Relaxed crystal structures

PdCu3 (Pm-3m), relaxed in r2SCAN:
{"group": "Pm-3m", "cell": {"a": 3.673}, "sites": [["Pd", "1a", 0, 0, 0], ["Cu", "3c", 0, 0.5, 0.5]]}

PtAg3 (Pm-3m), relaxed in r2SCAN:
{"group": "Pm-3m", "cell": {"a": 4.051}, "sites": [["Pt", "1a", 0, 0, 0], ["Ag", "3c", 0, 0.5, 0.5]]}

LaPd3 (Pm-3m), relaxed in r2SCAN:
{"group": "Pm-3m", "cell": {"a": 4.201}, "sites": [["La", "1a", 0, 0, 0], ["Pd", "3c", 0, 0.5, 0.5]]}

Ba3Sr (Pm-3m), relaxed in r2SCAN:
{"group": "Pm-3m", "cell": {"a": 6.381}, "sites": [["Sr", "1a", 0, 0, 0], ["Ba", "3c", 0, 0.5, 0.5]]}

Ra3Sr (Pm-3m), relaxed in r2SCAN:
{"group": "Pm-3m", "cell": {"a": 6.552}, "sites": [["Sr", "1a", 0, 0, 0], ["Ra", "3c", 0, 0.5, 0.5]]}

Ra3Ba (Pm-3m), relaxed in r2SCAN:
{"group": "Pm-3m", "cell": {"a": 6.616}, "sites": [["Ba", "1a", 0, 0, 0], ["Ra", "3c", 0, 0.5, 0.5]]}

RaSr3 (Pm-3m), relaxed in r2SCAN:
{"group": "Pm-3m", "cell": {"a": 6.246}, "sites": [["Ra", "1a", 0, 0, 0], ["Sr", "3c", 0, 0.5, 0.5]]}

BaSr3 (Pm-3m), relaxed in r2SCAN:
{"group": "Pm-3m", "cell": {"a": 6.189}, "sites": [["Ba", "1a", 0, 0, 0], ["Sr", "3c", 0, 0.5, 0.5]]}

Sr3Ca (Pm-3m), relaxed in PBEsol:
{"group": "Pm-3m", "cell": {"a": 5.805}, "sites": [["Ca", "1a", 0, 0, 0], ["Sr", "3c", 0, 0.5, 0.5]]}

RaSr3 (P63/mmc), relaxed in r2SCAN:
{"group": "P6_3/mmc", "cell": {"a": 8.817, "c": 7.261}, "sites": [["Ra", "2c", "1/3", "2/3", 0.25], ["Sr", "6h", 0.8354, 0.6708, 0.25]]}

RaSr3 (Fm-3m), relaxed in r2SCAN:
{"group": "Fm-3m", "cell": {"a": 9.846}, "sites": [["Ra", "4a", 0, 0, 0], ["Sr", "4b", 0.5, 0.5, 0.5], ["Sr", "8c", 0.25, 0.25, 0.25]]}

RaSr3 (P63/mmc), relaxed in PBEsol:
{"group": "P6_3/mmc", "cell": {"a": 8.522, "c": 7.038}, "sites": [["Ra", "2c", "1/3", "2/3", 0.25], ["Sr", "6h", 0.8346, 0.6692, 0.25]]}

RaSr3 (Pm-3m), relaxed in PBEsol:
{"group": "Pm-3m", "cell": {"a": 6.059}, "sites": [["Ra", "1a", 0, 0, 0], ["Sr", "3c", 0, 0.5, 0.5]]}
